Relaxed structures: P63/mmc Co(10-10) on C2/m Sc2Si2O7(110)

5 cells of Co(10-10) on 2 of Sc2Si2O7(110), with [1-213] along [001]; the film is strained by +2.0% and −1.4% in the plane and −0.4% along its normal. The learned potential PET-MAD placed the film on the substrate, for up to three pairs of terminations. DFT then relaxed up to 6 Å on each side of the interface, with the rest of the substrate held and the rest of the film rigid, and the same atoms of each slab alone.

The interface (Co60O56Sc16Si16), relaxed in r2SCAN+rVV10:
148
Lattice="4.681 0 0 -1.4331 10.609 0 0 0 46.08" pbc="T T F"
O 4.284 2.594 6.874
O 3.568 7.899 6.874
O 2.627 0.288 7.109
O 1.91 5.593 7.109
Sc 1.027 3.838 7.546
Sc 0.31 9.142 7.546
Si 3.384 1.568 7.755
Si 2.668 6.873 7.755
O 2.278 2.558 8.522
O 1.561 7.863 8.522
O 4.35 1.012 8.956
O 3.634 6.317 8.956
O 0.387 4.141 9.41
O -0.33 9.445 9.41
Si 0.214 0.021 10.101
Si -0.503 5.325 10.101
Sc 1.796 2.886 10.54
Sc 1.08 8.191 10.54
O 2.916 4.656 10.882
O 2.199 9.961 10.882
O 1.131 0.978 11.051
O 0.415 6.282 11.051
O 3.193 2.13 12.032
O 0.66 3.803 12.033
O 2.477 7.435 12.032
O -0.057 9.108 12.033
Sc 2.531 0.199 12.464
Sc 1.815 5.504 12.464
Si 4.122 3.158 12.897
Si 3.406 8.462 12.897
O 3.193 4.277 13.638
O 2.477 9.582 13.638
O 0.191 2.305 14.038
O -0.526 7.609 14.038
O 1.869 0.332 14.438
O 1.153 5.636 14.438
Si 0.941 1.451 15.178
Si 0.224 6.756 15.178
Sc 2.531 4.41 15.612
Sc 1.815 9.714 15.612
O 4.403 0.806 16.042
O 1.869 2.479 16.043
O 3.687 6.11 16.042
O 1.153 7.783 16.043
O 3.91 3.63 17.12
O 1.376 5.303 17.121
O 3.193 8.935 17.12
O 0.66 10.608 17.121
Sc 3.248 1.7 17.552
Sc 2.531 7.004 17.552
Si 0.158 4.657 17.985
Si -0.559 9.962 17.985
O -0.055 0.473 18.726
O -0.771 5.777 18.726
O 0.907 3.804 19.126
O 0.191 9.109 19.126
O 2.586 1.832 19.526
O 1.869 7.136 19.526
Si 1.657 2.951 20.266
Si 0.941 8.256 20.266
Sc 3.965 0.605 20.7
Sc 3.248 5.91 20.7
O 0.449 2.286 21.108
O 2.588 3.964 21.135
O -0.272 7.622 21.145
O 1.88 9.259 21.146
O -0.041 5.155 22.039
O -0.756 10.43 22.109
O 2.869 1.462 22.265
O 2.145 6.761 22.307
Sc 4.035 3.219 22.575
Sc 3.28 8.512 22.647
Si 1.595 0.804 23.035
Si 0.858 6.083 23.038
O 0.719 1.965 23.748
O -0.018 7.202 23.839
O 1.395 4.918 24.038
O 0.724 10.394 24.157
O 3.622 3.623 24.535
O 2.72 8.804 24.672
Si 2.422 4.486 25.2
Si 1.675 9.871 25.35
Sc 0.108 2.337 25.691
Sc -0.751 7.516 25.766
O 3.904 0.509 26.001
O 2.905 5.817 25.953
O 1.717 3.454 26.23
O 0.646 9.03 26.321
Co 3.041 3.314 27.937
Co 2.059 5.605 27.907
Co 4.291 1.145 27.967
Co 0.834 7.675 27.96
Co -0.437 9.757 27.953
Co 0.663 3.355 28.576
Co -0.283 5.547 28.626
Co 1.943 1.247 28.672
Co 3.14 7.649 28.661
Co 1.892 9.723 28.743
Co 3.806 2.315 30.027
Co 2.566 4.452 29.968
Co 1.371 6.579 30.047
Co 0.322 0.185 30.101
Co 0.133 8.698 30.059
Co 2.653 0.198 30.779
Co 1.452 2.341 30.754
Co 0.221 4.423 30.761
Co 3.699 6.531 30.768
Co 2.47 8.656 30.8
Co 4.406 1.268 32.182
Co 3.183 3.39 32.157
Co 1.966 5.501 32.158
Co 0.735 7.617 32.186
Co -0.472 9.75 32.2
Co 2.055 1.257 32.904
Co 0.832 3.372 32.903
Co -0.384 5.484 32.907
Co 3.074 7.603 32.911
Co 1.853 9.738 32.91
Co 0.338 0.194 34.321
Co 3.797 2.316 34.321
Co 2.574 4.438 34.321
Co 1.351 6.56 34.321
Co 0.128 8.681 34.321
Co 2.679 0.194 35.03
Co 1.456 2.316 35.03
Co 0.233 4.438 35.03
Co 3.691 6.56 35.03
Co 2.469 8.681 35.03
Co 4.408 1.255 36.449
Co 3.185 3.377 36.449
Co 1.962 5.499 36.449
Co 0.74 7.621 36.449
Co -0.483 9.742 36.449
Co 2.067 1.255 37.159
Co 0.845 3.377 37.159
Co -0.378 5.499 37.159
Co 3.08 7.621 37.159
Co 1.857 9.742 37.159
Co 0.338 0.194 38.577
Co 3.797 2.316 38.577
Co 2.574 4.438 38.577
Co 1.351 6.56 38.577
Co 0.128 8.681 38.577
Co 2.679 0.194 39.287
Co 1.456 2.316 39.287
Co 0.233 4.438 39.287
Co 3.691 6.56 39.287
Co 2.469 8.681 39.287

The strained slab of P63/mmc Co(10-10) alone (Co60), relaxed in r2SCAN+rVV10:
60
Lattice="4.681 0 0 -1.4331 10.609 0 0 0 25.6" pbc="T T F"
Co 4.402 1.24 7.187
Co 3.179 3.362 7.187
Co 1.957 5.484 7.187
Co 0.734 7.606 7.187
Co -0.489 9.727 7.187
Co 2.062 1.24 7.816
Co 0.839 3.362 7.816
Co -0.384 5.484 7.816
Co 3.074 7.606 7.816
Co 1.851 9.727 7.816
Co 0.333 0.179 9.231
Co 3.791 2.301 9.231
Co 2.568 4.423 9.231
Co 1.345 6.545 9.231
Co 0.122 8.667 9.231
Co 2.673 0.179 9.958
Co 1.45 2.301 9.958
Co 0.227 4.423 9.958
Co 3.686 6.545 9.958
Co 2.463 8.667 9.958
Co 4.402 1.24 11.376
Co 3.179 3.362 11.376
Co 1.957 5.484 11.376
Co 0.734 7.606 11.376
Co -0.489 9.727 11.376
Co 2.062 1.24 12.096
Co 0.839 3.362 12.096
Co -0.384 5.484 12.096
Co 3.074 7.606 12.096
Co 1.851 9.727 12.096
Co 0.333 0.179 13.509
Co 3.791 2.301 13.509
Co 2.568 4.423 13.509
Co 1.345 6.545 13.509
Co 0.122 8.667 13.509
Co 2.673 0.179 14.219
Co 1.45 2.301 14.219
Co 0.227 4.423 14.219
Co 3.686 6.545 14.219
Co 2.463 8.667 14.219
Co 4.402 1.24 15.638
Co 3.179 3.362 15.638
Co 1.957 5.484 15.638
Co 0.734 7.606 15.638
Co -0.489 9.727 15.638
Co 2.062 1.24 16.347
Co 0.839 3.362 16.347
Co -0.384 5.484 16.347
Co 3.074 7.606 16.347
Co 1.851 9.727 16.347
Co 0.333 0.179 17.766
Co 3.791 2.301 17.766
Co 2.568 4.423 17.766
Co 1.345 6.545 17.766
Co 0.122 8.667 17.766
Co 2.673 0.179 18.476
Co 1.45 2.301 18.476
Co 0.227 4.423 18.476
Co 3.686 6.545 18.476
Co 2.463 8.667 18.476
